Relaxed point defects in Ta3Rb3W13S32 (P-6m2)

Each is one defect in a periodic cell, named by the atoms that it adds and removes. Nearby atoms may have rearranged, and its site needn't be the most stable one. Unless it was free, the lattice is the bulk crystal's, which may come from another functional.

Rb in place of one Ta atom (Rb7S64Ta5W26, charge -3, atomic moments summing to 0.8 μB), loosely relaxed in r2SCAN+rVV10:
102
Lattice="6.4044 -11.0928 0 -6.4044 -11.0928 0 0 0 -17.1038" pbc="T T T"
S 0.052 -14.829 -15.588
S -4.804 -12.029 -15.55
S -3.196 -9.223 -15.588
S -0.022 -3.727 -15.588
S -0.056 -20.42 -15.53
S 1.286 -17.787 -15.454
S -1.644 -17.638 -15.532
S -3.2 -14.748 -15.545
S -1.648 -12.058 -15.545
S 1.632 -11.963 -15.533
S 4.835 -11.951 -15.533
S 0.074 -9.282 -15.53
S 3.218 -9.265 -15.519
S 1.655 -6.537 -15.532
S 3.227 -14.426 -15.447
S -1.288 -6.665 -15.45
Rb 3.193 -16.651 -13.082
Rb -3.199 -16.606 -12.903
Rb -0.037 -11.135 -12.901
S -0.002 -20.354 -10.11
S -1.568 -17.59 -10.114
S 1.567 -17.588 -10.118
S -3.209 -14.753 -10.112
S 0 -14.788 -10.121
S 3.204 -14.758 -10.118
S -4.819 -12.009 -10.112
S -1.645 -12.034 -10.112
S 1.639 -12.034 -10.114
S 4.812 -12.011 -10.111
S -3.209 -9.243 -10.109
S -0.003 -9.218 -10.116
S 3.205 -9.245 -10.109
S -1.581 -6.484 -10.121
S 1.571 -6.487 -10.117
S -0.004 -3.688 -10.101
W 0 -16.613 -8.553
Ta 3.199 -16.641 -8.553
W -1.588 -13.879 -8.553
W 1.589 -13.878 -8.553
W 4.807 -13.848 -8.553
W -3.233 -11.079 -8.553
Ta -0.002 -11.095 -8.553
W 3.225 -11.081 -8.553
W 6.402 -11.092 -8.553
W -4.815 -8.345 -8.553
W -1.613 -8.323 -8.553
W 1.609 -8.328 -8.553
W 4.812 -8.347 -8.553
W -0.005 -5.534 -8.553
Ta 3.201 -5.549 -8.553
W 1.589 -2.751 -8.553
S -0.002 -20.354 -6.996
S -1.568 -17.59 -6.992
S 1.567 -17.588 -6.989
S -3.209 -14.753 -6.994
S 0 -14.788 -6.985
S 3.203 -14.758 -6.989
S -4.819 -12.009 -6.995
S -1.645 -12.034 -6.995
S 1.638 -12.034 -6.992
S 4.812 -12.011 -6.995
S -3.209 -9.243 -6.997
S -0.003 -9.218 -6.991
S 3.205 -9.245 -6.997
S -1.581 -6.484 -6.985
S 1.571 -6.487 -6.989
S -0.004 -3.688 -7.005
Rb -3.2 -16.605 -4.205
Rb -0.039 -11.135 -4.207
Rb 3.194 -16.65 -4.03
S 1.278 -17.791 -1.665
S 3.227 -14.416 -1.671
S -1.279 -6.67 -1.669
S -0.058 -20.422 -1.579
S -1.647 -17.639 -1.576
S -3.199 -14.749 -1.563
S -1.647 -12.058 -1.563
S -4.804 -12.028 -1.558
S 1.632 -11.96 -1.575
S 4.835 -11.948 -1.576
S 0.077 -9.283 -1.577
S 3.218 -9.265 -1.587
S 1.658 -6.539 -1.576
S 0.05 -14.828 -1.523
S -3.196 -9.224 -1.523
S -0.021 -3.727 -1.524
W 1.48 -19.516 -0.004
W -0.102 -16.721 -0.004
W -1.57 -13.893 -0.003
W 1.613 -13.754 -0.004
W 4.827 -13.732 -0.004
W -3.218 -11.09 -0.003
Ta 0.008 -11.106 -0.001
W 3.233 -11.054 -0.002
W 6.397 -11.1 -0.002
W -1.488 -8.395 -0.004
W 1.666 -8.37 -0.002
W 4.777 -8.384 -0.002
Rb -3.206 -5.551 -0.017
W 0.11 -5.616 -0.004
Ta 3.207 -5.567 -0.002
W 1.583 -2.775 -0.003

Rb in place of one W atom (Rb7S64Ta6W25, charge +1), relaxed in r2SCAN+rVV10:
102
Lattice="6.4044 -11.0928 0 -6.4044 -11.0928 0 0 0 -17.1038" pbc="T T T"
W -0.043 -16.645 -17.101
Ta 3.178 -16.642 -17.1
W -1.596 -13.885 -17.096
W 1.568 -13.854 -17.101
W -4.836 -13.804 -17.096
W -6.357 -11.139 -17.095
W -3.282 -11.122 -17.096
W -4.824 -8.356 -17.095
W -1.596 -2.764 -17.095
S -1.649 -17.665 -15.592
S 1.651 -11.956 -15.591
S -1.534 -6.526 -15.591
S 0.088 -20.407 -15.515
S 1.541 -17.577 -15.537
S -0.005 -14.807 -15.539
S 3.166 -14.759 -15.535
S -3.206 -14.683 -15.521
S -1.709 -12.092 -15.52
S 4.89 -12.089 -15.514
S -4.815 -12.027 -15.503
S 3.549 -9.463 -15.463
S -3.321 -9.292 -15.516
S -0.038 -3.593 -15.515
S -0.369 -9.382 -15.443
S 1.517 -6.099 -15.431
Rb -3.129 -16.647 -12.773
Rb 0.034 -11.16 -12.773
Rb -3.145 -5.59 -12.796
S 0.01 -20.364 -10.11
S -1.553 -17.605 -10.107
S 1.578 -17.603 -10.112
S -3.201 -14.756 -10.109
S 0.009 -14.801 -10.108
S 3.22 -14.76 -10.111
S -4.81 -12.02 -10.111
S -1.637 -12.044 -10.11
S 1.657 -12.047 -10.107
S 4.827 -12.021 -10.111
S -3.2 -9.258 -10.105
S 3.218 -9.259 -10.105
S 0.01 -9.224 -10.111
S -1.558 -6.502 -10.109
S 1.583 -6.499 -10.113
S 0.008 -3.7 -10.105
Ta -3.192 -16.65 -8.553
W 0.013 -16.639 -8.553
W -1.583 -13.88 -8.554
W 1.604 -13.883 -8.553
W -6.395 -11.102 -8.553
W -3.222 -11.097 -8.554
Ta 0.01 -11.104 -8.553
W 3.242 -11.097 -8.553
W -4.803 -8.354 -8.553
W 4.823 -8.357 -8.553
W -1.603 -8.339 -8.552
W 1.624 -8.336 -8.552
Ta -3.19 -5.558 -8.552
W 0.013 -5.541 -8.552
W -1.574 -2.762 -8.553
W 1.591 -2.76 -8.554
S 0.01 -20.364 -6.996
S -1.552 -17.606 -6.999
S 1.577 -17.603 -6.993
S -3.201 -14.755 -6.999
S 0.009 -14.801 -6.999
S 3.219 -14.76 -6.994
S -4.81 -12.02 -6.996
S -1.637 -12.045 -6.998
S 1.657 -12.047 -7
S 4.827 -12.021 -6.995
S -3.201 -9.259 -7
S 3.219 -9.259 -7
S 0.01 -9.226 -6.992
S -1.559 -6.502 -6.995
S 1.585 -6.498 -6.99
S 0.009 -3.699 -7
Rb -3.108 -16.627 -4.338
Rb 0.03 -11.192 -4.337
Rb -3.146 -5.59 -4.306
S 3.6 -9.49 -1.678
S -0.421 -9.408 -1.698
S 1.514 -6.038 -1.709
S 0.101 -20.411 -1.576
S 1.542 -17.581 -1.556
S -0.008 -14.805 -1.556
S 3.17 -14.758 -1.558
S -3.205 -14.673 -1.571
S -1.717 -12.098 -1.572
S 4.898 -12.096 -1.577
S -4.815 -12.027 -1.583
S -3.334 -9.295 -1.574
S -0.041 -3.581 -1.575
S -1.647 -17.665 -1.514
S 1.651 -11.957 -1.514
S -1.534 -6.526 -1.512
Rb 1.605 -8.327 -0.091
W -1.445 -19.563 -0.003
Ta -3.267 -16.491 -0.001
W 3.395 -11.178 -0.001
Ta -0.172 -11.141 -0.001
W -1.791 -8.44 -0.001
W -0.003 -5.34 -0.001

Rb in place of one W atom (Rb7S64Ta6W25, charge -1, atomic moments summing to 1.7 μB), relaxed in r2SCAN+rVV10:
102
Lattice="6.4044 -11.0928 0 -6.4044 -11.0928 0 0 0 -17.1038" pbc="T T T"
W 1.582 -19.438 -17.092
W -0.036 -16.633 -17.1
Ta 3.176 -16.626 -17.099
W -1.607 -13.862 -17.094
W -4.838 -13.795 -17.093
W 1.576 -13.841 -17.1
W 4.812 -13.842 -17.092
W -6.36 -11.123 -17.092
W -3.28 -11.104 -17.093
S -1.639 -17.628 -15.592
S 1.637 -11.956 -15.591
S -1.563 -6.496 -15.584
S 0.083 -20.388 -15.513
S 1.538 -17.569 -15.534
S -0.006 -14.79 -15.543
S -3.21 -14.676 -15.527
S 3.171 -14.739 -15.533
S -1.708 -12.074 -15.522
S 4.885 -12.072 -15.512
S -4.817 -12.012 -15.502
S 3.523 -9.431 -15.479
S -3.304 -9.271 -15.518
S -0.034 -3.6 -15.517
S -0.34 -9.356 -15.44
S 1.523 -6.121 -15.428
Rb -3.126 -16.632 -12.864
Rb 0.035 -11.148 -12.862
Rb -3.144 -5.584 -12.885
S 0.011 -20.356 -10.11
S -1.555 -17.597 -10.111
S 1.581 -17.595 -10.115
S -3.2 -14.753 -10.112
S 0.01 -14.795 -10.107
S 3.22 -14.757 -10.114
S -4.807 -12.014 -10.112
S -1.632 -12.036 -10.114
S 1.654 -12.039 -10.111
S 4.827 -12.015 -10.111
S -3.198 -9.251 -10.105
S 3.218 -9.252 -10.105
S 0.011 -9.219 -10.114
S -1.56 -6.494 -10.112
S 1.586 -6.492 -10.116
S 0.009 -3.695 -10.105
W -1.581 -19.441 -8.553
Ta -3.192 -16.644 -8.553
W 0.014 -16.635 -8.554
W -1.584 -13.873 -8.555
W 1.606 -13.876 -8.554
W -4.81 -13.848 -8.554
W -6.394 -11.096 -8.553
W -3.218 -11.092 -8.554
Ta 0.011 -11.097 -8.553
W 3.24 -11.092 -8.553
W -4.801 -8.345 -8.553
W -1.601 -8.331 -8.551
W 1.624 -8.329 -8.551
Ta -3.189 -5.552 -8.552
W 0.014 -5.537 -8.551
W -1.575 -2.757 -8.553
S 0.011 -20.357 -6.996
S -1.554 -17.597 -6.996
S 1.581 -17.595 -6.99
S -3.199 -14.751 -6.997
S 0.009 -14.795 -7
S 3.22 -14.756 -6.992
S -4.807 -12.014 -6.996
S -1.633 -12.037 -6.996
S 1.655 -12.039 -6.997
S 4.827 -12.015 -6.995
S -3.199 -9.252 -7
S 3.219 -9.253 -7
S 0.011 -9.221 -6.989
S -1.56 -6.493 -6.99
S 1.588 -6.491 -6.986
S 0.01 -3.694 -7.001
Rb -3.087 -16.603 -4.248
Rb 0.029 -11.196 -4.25
Rb -3.148 -5.58 -4.215
S 3.583 -9.466 -1.672
S -0.405 -9.39 -1.712
S 1.521 -6.046 -1.725
S 0.098 -20.393 -1.574
S 1.54 -17.574 -1.557
S -3.209 -14.663 -1.562
S 3.176 -14.738 -1.557
S -1.719 -12.081 -1.566
S 4.897 -12.082 -1.574
S -4.818 -12.012 -1.577
S -3.319 -9.275 -1.569
S -0.038 -3.585 -1.569
S -1.636 -17.627 -1.514
S -0.009 -14.788 -1.549
S 1.638 -11.959 -1.514
S -1.566 -6.494 -1.52
Rb 1.586 -8.305 -0.105
W -1.455 -19.54 -0.003
Ta -3.266 -16.498 -0.003
W 3.386 -11.156 -0.002
Ta -0.158 -11.117 -0.002
W -1.777 -8.396 -0.002
W -0.02 -5.357 -0.002

Rb in place of one W atom (Rb7S64Ta6W25, charge -3), loosely relaxed in r2SCAN+rVV10:
102
Lattice="6.4044 -11.0928 0 -6.4044 -11.0928 0 0 0 -17.1038" pbc="T T T"
W -1.61 -13.86 -17.101
W -4.83 -13.799 -17.1
W -6.357 -11.123 -17.1
W -3.265 -11.101 -17.101
W -4.809 -8.365 -17.1
W -1.576 -2.75 -17.1
S -1.637 -17.627 -15.593
S -0.004 -14.797 -15.551
S 1.64 -11.986 -15.584
S -1.569 -6.491 -15.58
S 0.096 -20.395 -15.515
S 1.54 -17.585 -15.54
S -3.205 -14.673 -15.532
S 3.186 -14.745 -15.54
S -1.697 -12.074 -15.531
S 4.893 -12.078 -15.517
S -4.809 -12.012 -15.513
S 3.531 -9.444 -15.485
S -3.283 -9.273 -15.522
S -0.025 -3.603 -15.523
S -0.313 -9.357 -15.438
S 1.524 -6.097 -15.4
Rb -3.103 -16.621 -12.912
Rb 0.028 -11.168 -12.917
Rb -3.162 -5.584 -12.939
S 0.003 -20.356 -10.109
S -1.56 -17.592 -10.11
S 1.569 -17.591 -10.113
S -3.204 -14.753 -10.112
S 0.003 -14.784 -10.129
S 3.208 -14.757 -10.114
S -4.814 -12.01 -10.111
S -1.641 -12.034 -10.112
S 1.645 -12.036 -10.11
S 4.818 -12.011 -10.112
S -3.203 -9.244 -10.112
S 0.002 -9.22 -10.115
S 3.208 -9.245 -10.108
S -1.571 -6.489 -10.114
S 1.58 -6.487 -10.119
S 0.002 -3.688 -10.1
Ta -3.198 -16.642 -8.552
W 0.004 -16.601 -8.553
W -1.579 -13.882 -8.553
W 1.587 -13.883 -8.553
W -4.811 -13.844 -8.552
W -3.229 -11.075 -8.552
Ta 0.002 -11.096 -8.552
W 3.233 -11.08 -8.552
W -4.806 -8.352 -8.552
W 4.816 -8.351 -8.552
W -1.609 -8.33 -8.552
W 1.614 -8.326 -8.552
Ta -3.2 -5.55 -8.552
W 0.006 -5.533 -8.552
W -1.59 -2.753 -8.552
W 0.002 -0.002 -8.552
S 0.003 -20.356 -6.995
S -1.56 -17.592 -6.996
S 1.569 -17.591 -6.991
S -3.204 -14.753 -6.994
S 0.003 -14.784 -6.976
S 3.208 -14.757 -6.99
S -4.814 -12.01 -6.993
S -1.641 -12.035 -6.994
S 1.645 -12.037 -6.995
S 4.818 -12.011 -6.993
S -3.204 -9.244 -6.992
S 0.002 -9.221 -6.988
S 3.208 -9.245 -6.996
S -1.571 -6.489 -6.989
S 1.581 -6.487 -6.984
S 0.002 -3.688 -7.004
Rb -3.084 -16.612 -4.197
Rb 0.028 -11.19 -4.193
Rb -3.164 -5.582 -4.164
S -0.338 -9.372 -1.688
S 1.523 -6.066 -1.726
S 0.102 -20.397 -1.584
S 1.541 -17.586 -1.56
S -0.005 -14.797 -1.55
S -3.204 -14.667 -1.568
S 3.188 -14.745 -1.56
S -1.701 -12.077 -1.569
S 4.898 -12.083 -1.581
S -4.809 -12.012 -1.583
S 3.555 -9.458 -1.642
S -3.289 -9.275 -1.577
S -0.027 -3.597 -1.575
S -1.635 -17.626 -1.513
S 1.64 -11.988 -1.522
S -1.571 -6.489 -1.525
W -1.446 -19.545 -0.002
W -0.036 -16.645 0.001
Ta 3.183 -16.637 0.001
Ta -3.256 -16.503 -0.002
W 1.587 -13.85 0.001
W 3.376 -11.173 -0.003
Ta -0.122 -11.125 -0.002
W -1.755 -8.383 -0.002
Rb 1.608 -8.267 -0.042
W -0.032 -5.368 -0.002

Rb in place of one W atom (Rb7S64Ta6W25, charge -5), relaxed in r2SCAN+rVV10:
102
Lattice="6.4044 -11.0928 0 -6.4044 -11.0928 0 0 0 -17.1038" pbc="T T T"
S 0.032 -20.382 -15.589
S -3.217 -14.727 -15.582
S -0.045 -9.229 -15.582
S 3.196 -9.249 -15.554
S -1.585 -17.613 -15.541
S 1.527 -17.502 -15.527
S 0.053 -14.861 -15.522
S 3.195 -14.762 -15.516
S -5.143 -12.203 -15.463
S 1.698 -12.072 -15.535
S 4.719 -12.051 -15.527
S -3.207 -8.842 -15.454
S 1.58 -6.497 -15.535
S -1.547 -6.385 -15.523
S -0.077 -3.749 -15.527
S -1.322 -12.242 -15.424
Rb -3.128 -16.55 -12.88
Rb 0.059 -11.087 -12.852
Rb -3.267 -5.664 -12.852
S 0.012 -14.76 -10.302
S 0 -20.36 -10.111
S -1.532 -17.58 -10.097
S 1.529 -17.586 -10.089
S -3.184 -14.73 -10.1
S 3.191 -14.745 -10.107
S -1.643 -12.05 -10.096
S 1.648 -12.05 -10.096
S -4.815 -12.004 -10.113
S 4.818 -12.009 -10.114
S -3.195 -9.235 -10.134
S 0.004 -9.211 -10.11
S 3.203 -9.238 -10.125
S -1.578 -6.479 -10.114
S 1.59 -6.475 -10.119
S 0.002 -3.688 -10.105
Ta -3.184 -16.631 -8.553
Ta 3.191 -16.639 -8.553
W -0.002 -16.418 -8.553
W -1.446 -13.949 -8.554
W 1.473 -13.943 -8.553
Ta 0.002 -11.092 -8.554
W 3.252 -11.062 -8.553
W -3.249 -11.05 -8.553
W -4.8 -8.39 -8.553
W 4.811 -8.379 -8.553
W -1.616 -8.321 -8.553
W 1.622 -8.315 -8.553
W 0.007 -5.53 -8.553
W -1.578 -2.739 -8.553
W 1.577 -2.73 -8.553
W 0.001 -0.001 -8.553
S 0 -20.36 -6.996
S -1.532 -17.58 -7.01
S 1.529 -17.586 -7.018
S -3.184 -14.73 -7.007
S 3.191 -14.745 -7
S -1.643 -12.05 -7.011
S 1.648 -12.05 -7.01
S -4.815 -12.004 -6.993
S 4.818 -12.009 -6.992
S -3.195 -9.235 -6.972
S 0.004 -9.211 -6.997
S 3.203 -9.238 -6.982
S -1.578 -6.479 -6.992
S 1.59 -6.475 -6.988
S 0.002 -3.688 -7.001
S 0.012 -14.759 -6.805
Rb 0.059 -11.087 -4.256
Rb -3.267 -5.664 -4.255
Rb -3.128 -16.55 -4.227
S -1.321 -12.243 -1.685
S -3.207 -8.841 -1.654
S -1.585 -17.613 -1.566
S 1.527 -17.501 -1.581
S 0.053 -14.861 -1.586
S 3.195 -14.762 -1.591
S -5.144 -12.203 -1.645
S 1.699 -12.072 -1.573
S 4.719 -12.051 -1.58
S 3.196 -9.249 -1.553
S 1.58 -6.497 -1.573
S -1.547 -6.385 -1.585
S -0.077 -3.749 -1.58
S 0.032 -20.382 -1.519
S -3.217 -14.727 -1.525
S -0.045 -9.229 -1.526
W 1.585 -19.274 -0.002
W -0.007 -16.626 -0.002
Ta 3.194 -16.602 -0.002
W -1.468 -13.961 -0.002
W 1.615 -13.911 -0.002
W 4.765 -13.879 -0.002
Ta 0.09 -11.178 -0.002
W 6.267 -11.18 -0.002
Rb -3.207 -11.086 -0.003
W 3.212 -11.117 -0.002
W 4.817 -8.362 -0.002
W 1.591 -8.331 -0.002
W -1.619 -8.151 -0.002
W -0.007 -5.521 -0.002
Ta 3.195 -5.545 -0.002
W 1.444 -2.836 -0.002

Rb in place of one W atom (Rb7S64Ta6W25, charge -2, atomic moments summing to 0.8 μB), loosely relaxed in r2SCAN+rVV10:
102
Lattice="6.4044 -11.0928 0 -6.4044 -11.0928 0 0 0 -17.1038" pbc="T T T"
W -0.045 -16.65 -17.101
Ta 3.174 -16.641 -17.1
W -1.613 -13.859 -17.096
W 1.577 -13.861 -17.1
W -4.836 -13.79 -17.094
W 4.814 -13.837 -17.093
W -6.365 -11.121 -17.094
W -3.27 -11.1 -17.095
W -4.823 -8.364 -17.095
S -1.654 -17.634 -15.594
S 1.633 -12 -15.579
S -1.565 -6.499 -15.585
S 0.079 -20.395 -15.508
S 1.531 -17.587 -15.537
S -0.014 -14.805 -15.546
S 3.178 -14.752 -15.537
S -3.21 -14.665 -15.527
S -1.694 -12.067 -15.527
S 4.875 -12.069 -15.515
S -4.815 -12.006 -15.505
S 3.499 -9.442 -15.487
S -3.291 -9.272 -15.519
S -0.296 -9.344 -15.463
S -0.036 -3.592 -15.519
S 1.514 -6.079 -15.396
Rb -3.097 -16.618 -12.908
Rb 0.037 -11.131 -12.917
Rb -3.155 -5.59 -12.936
S 0.009 -20.356 -10.11
S -1.557 -17.596 -10.111
S 1.581 -17.594 -10.115
S -3.201 -14.753 -10.112
S 0.009 -14.795 -10.106
S 3.219 -14.757 -10.114
S -4.808 -12.014 -10.111
S -1.631 -12.035 -10.114
S 1.651 -12.037 -10.112
S 4.825 -12.015 -10.111
S -3.199 -9.251 -10.104
S 3.216 -9.251 -10.104
S 0.01 -9.218 -10.114
S -1.562 -6.492 -10.113
S 1.586 -6.49 -10.118
S 0.008 -3.695 -10.104
W -1.583 -19.44 -8.553
Ta -3.193 -16.643 -8.553
W 0.012 -16.636 -8.553
W -1.585 -13.871 -8.554
W 1.605 -13.874 -8.553
W -4.811 -13.848 -8.554
W -6.395 -11.096 -8.553
W -3.218 -11.092 -8.554
Ta 0.01 -11.096 -8.553
W 3.237 -11.092 -8.553
W -4.802 -8.345 -8.553
W -1.602 -8.33 -8.551
W 1.623 -8.327 -8.551
Ta -3.19 -5.551 -8.552
W 0.013 -5.537 -8.552
W -1.577 -2.757 -8.553
S 0.009 -20.356 -6.996
S -1.557 -17.596 -6.996
S 1.58 -17.594 -6.99
S -3.2 -14.752 -6.996
S 0.008 -14.794 -7.001
S 3.218 -14.757 -6.991
S -4.808 -12.014 -6.996
S -1.632 -12.036 -6.994
S 1.651 -12.038 -6.995
S 4.825 -12.015 -6.995
S -3.2 -9.252 -7.001
S 3.217 -9.252 -7.001
S 0.01 -9.22 -6.989
S -1.563 -6.492 -6.99
S 1.588 -6.489 -6.985
S 0.009 -3.694 -7.001
Rb -3.06 -16.592 -4.202
Rb 0.031 -11.179 -4.195
Rb -3.159 -5.585 -4.165
S 3.547 -9.472 -1.659
S -0.346 -9.374 -1.683
S 1.509 -6.015 -1.75
S 0.09 -20.401 -1.582
S 1.532 -17.591 -1.556
S 3.183 -14.751 -1.555
S -3.21 -14.654 -1.564
S -1.705 -12.075 -1.565
S 4.886 -12.079 -1.573
S -4.816 -12.007 -1.577
S -3.303 -9.277 -1.572
S -0.039 -3.578 -1.569
S -1.652 -17.633 -1.51
S -0.017 -14.804 -1.548
S 1.633 -12.006 -1.527
S -1.569 -6.497 -1.519
Rb 1.618 -8.229 -0.086
W -1.463 -19.554 -0.002
Ta -3.266 -16.49 -0.002
W 3.352 -11.174 -0.003
Ta -0.111 -11.13 -0.004
W -1.758 -8.399 -0.002
W -0.03 -5.35 -0.002

Rb in place of one S atom (Rb7S63Ta6W26, charge -1), loosely relaxed in r2SCAN+rVV10:
102
Lattice="6.4044 -11.0928 0 -6.4044 -11.0928 0 0 0 -17.1038" pbc="T T T"
Ta -3.212 -16.613 -17.066
W -0.011 -16.627 -17.083
Ta 3.195 -16.646 -17.096
W 1.579 -13.87 -17.089
W -1.624 -13.825 -17.091
Ta -0.003 -11.085 -17.078
W 3.253 -11.099 -17.071
W 4.832 -8.368 -17.073
W -1.613 -8.324 -17.089
W 1.625 -8.321 -17.06
W -0.009 -5.515 -17.073
S 0.07 -20.467 -15.569
S -3.31 -14.641 -15.55
S -3.234 -9.307 -15.556
S -1.558 -17.6 -15.52
S 1.562 -17.619 -15.549
S -0.032 -14.776 -15.538
S 3.2 -14.752 -15.546
S 4.89 -12.062 -15.532
S -1.741 -11.986 -15.548
S 1.65 -12.042 -15.525
S 3.233 -9.259 -15.513
S -0.003 -9.205 -15.516
S -1.585 -6.487 -15.521
S 1.568 -6.471 -15.507
S -0.027 -3.627 -15.525
Rb -4.844 -11.937 -13.693
Rb -3.151 -16.67 -12.898
Rb 3.177 -16.634 -12.892
Rb 0.078 -11.096 -12.897
S 0 -20.35 -10.122
S -1.565 -17.591 -10.122
S 1.568 -17.592 -10.122
S -3.207 -14.751 -10.13
S 0.002 -14.792 -10.115
S 3.209 -14.751 -10.121
S -4.817 -12.01 -10.124
S -1.637 -12.03 -10.133
S 1.644 -12.035 -10.121
S 4.815 -12.012 -10.122
S -3.207 -9.246 -10.123
S 0.002 -9.213 -10.126
S 3.209 -9.247 -10.114
S -1.574 -6.487 -10.128
S 1.575 -6.487 -10.129
S -0.001 -3.692 -10.12
W 0.001 -16.631 -8.56
W -1.595 -13.866 -8.567
W 1.596 -13.87 -8.561
W -3.222 -11.083 -8.568
Ta 0.002 -11.092 -8.566
W 3.229 -11.088 -8.563
W 6.403 -11.091 -8.565
W -4.808 -8.345 -8.564
W -1.613 -8.326 -8.566
W 1.613 -8.323 -8.563
W 4.814 -8.341 -8.562
Ta -3.2 -5.547 -8.562
W 0.003 -5.532 -8.566
Ta 3.203 -5.547 -8.565
W -1.583 -2.754 -8.564
W 1.586 -2.757 -8.568
S 0.002 -20.353 -7.006
S -1.57 -17.59 -7
S 1.57 -17.594 -7.001
S -0.002 -14.789 -7.01
S 3.211 -14.751 -7
S -3.209 -14.749 -7.008
S -4.814 -12.011 -7.013
S -1.639 -12.03 -7.005
S 1.641 -12.031 -7.002
S 4.819 -12.011 -7.005
S -3.205 -9.249 -7.011
S 0 -9.214 -7.003
S 3.209 -9.247 -7.011
S -1.571 -6.489 -7.002
S 1.576 -6.485 -6.999
S 0.003 -3.69 -7.013
Rb -3.195 -16.604 -4.19
Rb 0.021 -11.078 -4.208
Rb -3.199 -5.578 -4.21
S 1.55 -17.594 -1.551
S 3.177 -14.757 -1.561
S -4.785 -12.015 -1.65
S -1.608 -12.024 -1.574
S 4.82 -12.005 -1.566
S -3.176 -9.208 -1.601
S -0.015 -3.721 -1.583
S 0.007 -20.402 -1.542
S -1.581 -17.603 -1.52
S -0.031 -14.78 -1.527
S -3.237 -14.726 -1.538
S 1.651 -12.021 -1.528
S 3.221 -9.25 -1.505
S 0.025 -9.204 -1.526
S -1.559 -6.487 -1.54
S 1.584 -6.482 -1.513
W -3.239 -11.047 -0.111
W 1.449 -2.685 -0.054
W -4.777 -8.369 -0.019
W -1.596 -2.77 -0.017
W 0.07 -0.146 -0.032

Ta in place of one Rb atom (Rb5S64Ta7W26, charge +2, atomic moments summing to 1.4 μB), loosely relaxed in r2SCAN+rVV10:
102
Lattice="6.4044 -11.0928 0 -6.4044 -11.0928 0 0 0 -17.1038" pbc="T T T"
W -1.596 -13.864 -16.984
W -3.236 -11.078 -16.969
Ta -0.003 -11.089 -16.977
W 3.228 -11.08 -16.966
W 6.4 -11.086 -16.953
W 1.609 -8.319 -16.98
W 4.811 -8.341 -16.966
Ta 3.199 -5.54 -16.977
W 1.576 -2.744 -16.969
W 1.59 -19.421 -16.932
W 0.007 -16.627 -16.945
Ta 3.198 -16.631 -16.934
W 1.596 -13.872 -16.946
W 4.812 -13.845 -16.933
W -1.621 -8.308 -16.945
W -0.015 -5.529 -16.945
S -0.012 -20.348 -15.394
S -1.571 -17.593 -15.417
S 1.58 -17.571 -15.353
S -0.015 -14.779 -15.407
S 3.201 -14.764 -15.355
S -3.21 -14.734 -15.432
S -4.819 -12.006 -15.408
S -1.652 -12.034 -15.432
S 1.644 -12.025 -15.418
S 4.809 -11.997 -15.395
S -3.21 -9.251 -15.398
S 0.004 -9.203 -15.422
S 3.201 -9.24 -15.419
S -1.596 -6.471 -15.357
S 1.569 -6.492 -15.42
S 0.005 -3.683 -15.398
Rb -3.201 -16.613 -12.885
Rb -0.02 -11.106 -12.886
Ta -3.2 -5.554 -11.853
S 1.559 -17.598 -10.368
S 3.21 -14.744 -10.367
S -1.556 -6.498 -10.362
S -0.005 -20.366 -10.295
S -1.575 -17.599 -10.276
S -0.025 -14.78 -10.294
S -3.202 -14.748 -10.26
S -4.808 -12.019 -10.283
S -1.641 -12.043 -10.26
S 1.642 -12.031 -10.276
S 4.823 -12.004 -10.295
S -3.201 -9.281 -10.304
S 3.208 -9.252 -10.27
S 0.013 -9.223 -10.271
S 1.587 -6.5 -10.272
S 0.032 -3.684 -10.302
W 0.011 -16.618 -8.75
W -4.788 -8.352 -8.762
W -1.565 -2.773 -8.761
W -1.584 -19.44 -8.726
W -1.593 -13.872 -8.706
W 1.585 -13.891 -8.749
W -6.397 -11.099 -8.735
W -3.226 -11.095 -8.722
Ta 0.004 -11.098 -8.71
W 3.233 -11.099 -8.726
W -1.63 -8.332 -8.749
W 1.614 -8.329 -8.71
Ta -3.199 -5.551 -8.745
W -0.003 -5.518 -8.748
Ta 3.205 -5.55 -8.71
W 1.59 -2.754 -8.72
S 0.022 -20.351 -7.187
S -1.548 -17.591 -7.165
S 1.586 -17.593 -7.199
S 0.013 -14.804 -7.176
S 3.217 -14.769 -7.201
S 1.647 -12.057 -7.166
S -4.818 -12.012 -7.164
S 4.825 -12.034 -7.185
S 3.219 -9.258 -7.17
S -3.211 -9.243 -7.186
S -0.016 -9.211 -7.159
S -1.585 -6.484 -7.192
S 1.562 -6.481 -7.156
S -0.007 -3.696 -7.184
S -3.21 -14.757 -7.144
S -1.638 -12.031 -7.146
Rb 3.195 -16.633 -4.172
Rb 0.014 -11.09 -4.19
Rb 3.209 -5.559 -4.192
S 0.009 -20.344 -1.401
S -1.558 -17.585 -1.419
S 1.572 -17.587 -1.394
S 0.012 -14.795 -1.407
S -3.219 -14.743 -1.434
S 3.21 -14.749 -1.394
S -4.829 -12 -1.416
S -1.649 -12.022 -1.435
S 1.644 -12.04 -1.419
S 4.817 -12.017 -1.401
S -3.22 -9.227 -1.395
S -0.018 -9.201 -1.424
S 3.211 -9.246 -1.42
S -1.587 -6.476 -1.401
S 1.557 -6.474 -1.426
S -0.021 -3.687 -1.395
